Relaxed surfaces of BaPtSb (I41md)

Miller indices refer to the conventional cell with roughly a = 4.7 Å, c = 15.6 Å. A slab's termination, or an adsorbate's site, needn't be the most stable one. Unless it was free, the lattice is the bulk crystal's, which may come from another functional.

A (112) slab (10 Ba, 10 Pt and 10 Sb atoms), relaxed in r2SCAN with the first 6 atoms held:
30
Lattice="6.6337 0 0 0 8.6148 0 0 0 29.07" pbc="T T F"
Sb 0 3.567 14.022
Sb 4.975 7.874 14.022
Ba 1.658 0.452 14.52
Ba 3.317 4.759 14.52
Pt 4.975 1.717 15.048
Pt 0 6.025 15.048
Sb 5.007 1.85 7.998
Sb 6.602 6.157 7.998
Ba 1.669 3.021 8.336
Ba 3.306 7.329 8.336
Pt 5.002 4.285 8.947
Pt 6.607 8.593 8.947
Sb 1.699 0.553 10.891
Sb 3.276 4.86 10.891
Ba 4.984 1.747 11.506
Ba 6.625 6.055 11.506
Pt 1.644 3.007 11.958
Pt 3.331 7.314 11.958
Sb 3.279 2.289 17.071
Sb 1.696 6.596 17.071
Ba 6.604 3.487 17.567
Ba 5.005 7.794 17.567
Pt 1.748 0.385 18.139
Pt 3.228 4.692 18.139
Sb 0.482 1.071 20.391
Sb 4.493 5.379 20.391
Pt 6.329 3.549 20.593
Pt 5.28 7.856 20.593
Ba 3.66 1.998 20.733
Ba 1.315 6.305 20.733

A (101) slab (6 Ba, 6 Pt and 6 Sb atoms), relaxed in r2SCAN with the first 6 atoms held:
18
Lattice="4.6908 0 0 -2.3454 8.2893 0 0 0 28.1725" pbc="T T F"
Ba 2.345 2.46 12.399
Sb 0 5.034 13.158
Pt 0 7.588 13.912
Sb 0 0.558 14.283
Pt 0 3.112 15.037
Ba 2.345 5.61 15.773
Ba 2.345 3.984 8.124
Sb 0 6.509 8.718
Pt 2.345 0.722 9.463
Sb 0 1.921 9.7
Pt 0 4.488 10.491
Ba 2.345 7.014 11.304
Ba 2.345 0.909 16.986
Sb 0 3.726 17.573
Pt 0 6.12 18.681
Pt 0 1.578 19.084
Sb 2.345 7.243 19.319
Ba 2.345 3.746 20.077

A (110) slab (20 Ba, 20 Pt and 20 Sb atoms), relaxed in r2SCAN:
60
Lattice="6.6337 0 0 0 15.9012 0 0 0 32.3844" pbc="T T F"
Sb 6.444 6.565 7.846
Ba 3.238 7.82 7.875
Pt 0.291 9.075 8.388
Sb 2.113 10.704 9.325
Ba 1.613 4.006 9.547
Ba 5.325 11.778 9.461
Sb 4.922 2.7 9.62
Pt 4.909 5.3 9.587
Pt 1.421 13.117 10.021
Ba 3.149 15.819 11.062
Pt 6.587 1.467 11.213
Ba 0.081 7.964 11.235
Pt 3.426 9.279 11.158
Sb 6.443 14.758 11.201
Sb 3.388 6.631 11.273
Sb 1.704 2.661 12.838
Ba 1.652 11.893 12.844
Pt 4.959 13.27 12.804
Ba 4.993 3.956 12.941
Pt 1.668 5.339 12.884
Sb 4.944 10.623 12.908
Sb 3.279 14.59 14.448
Pt 3.328 1.352 14.521
Sb 6.63 6.654 14.529
Pt 0.011 9.325 14.541
Ba 6.604 0.022 14.55
Ba 3.336 7.92 14.574
Sb 1.71 10.631 16.143
Sb 4.924 2.68 16.241
Ba 1.643 3.983 16.189
Pt 4.989 5.354 16.221
Ba 4.991 11.934 16.195
Pt 1.645 13.305 16.163
Pt 6.622 1.375 17.843
Ba 0.03 7.973 17.834
Ba 3.297 15.87 17.811
Sb 3.355 6.639 17.936
Pt 3.305 9.303 17.863
Sb 0.003 14.605 17.855
Ba 1.641 11.906 19.443
Sb 1.689 2.672 19.476
Ba 4.982 3.942 19.54
Sb 4.93 10.611 19.546
Pt 4.966 13.289 19.501
Pt 1.674 5.32 19.581
Ba 6.553 0.013 21.15
Sb 3.246 14.581 21.112
Pt 3.207 1.329 21.227
Sb 0.191 6.808 21.184
Pt 0.047 9.418 21.172
Ba 3.485 7.868 21.322
Pt 5.213 5.166 22.363
Sb 1.712 10.651 22.764
Ba 5.021 11.957 22.837
Pt 1.725 13.25 22.798
Ba 1.308 3.827 22.923
Sb 4.521 2.753 23.06
Pt 6.343 1.125 23.996
Sb 0.19 14.516 24.538
Ba 3.396 15.771 24.509

A (114) slab (10 Ba, 10 Pt and 10 Sb atoms), relaxed in r2SCAN with the first 12 atoms held:
30
Lattice="6.6337 0 0 3.3169 10.3547 0 0 0 28.0884" pbc="T T F"
Sb 8.292 7.082 11.72
Pt 3.317 5.012 12.153
Ba 4.975 8.074 12.548
Sb 6.634 0.843 12.994
Pt 8.292 9.127 13.426
Ba 3.317 1.835 13.821
Sb 4.975 4.957 14.267
Pt 6.634 2.887 14.7
Ba 8.292 5.949 15.095
Sb 6.634 9.072 15.54
Pt 4.975 7.002 15.973
Ba 3.317 10.064 16.368
Sb 6.824 5.178 7.958
Ba 3.41 6.186 8.677
Pt 5 3.573 8.77
Sb 5.158 9.245 9.19
Pt 6.74 7.202 9.58
Ba 5.139 0.074 9.786
Sb 3.124 2.99 10.426
Pt 1.687 0.834 10.918
Ba 6.591 4.002 11.347
Sb 1.664 2.758 16.775
Pt 3.31 0.683 17.299
Ba 5.031 3.832 17.621
Pt 1.999 4.945 18.141
Sb 3.685 6.946 18.329
Ba 6.904 7.914 18.935
Pt 3.016 9.268 19.335
Sb 4.677 0.921 19.599
Ba 1.396 1.607 19.997
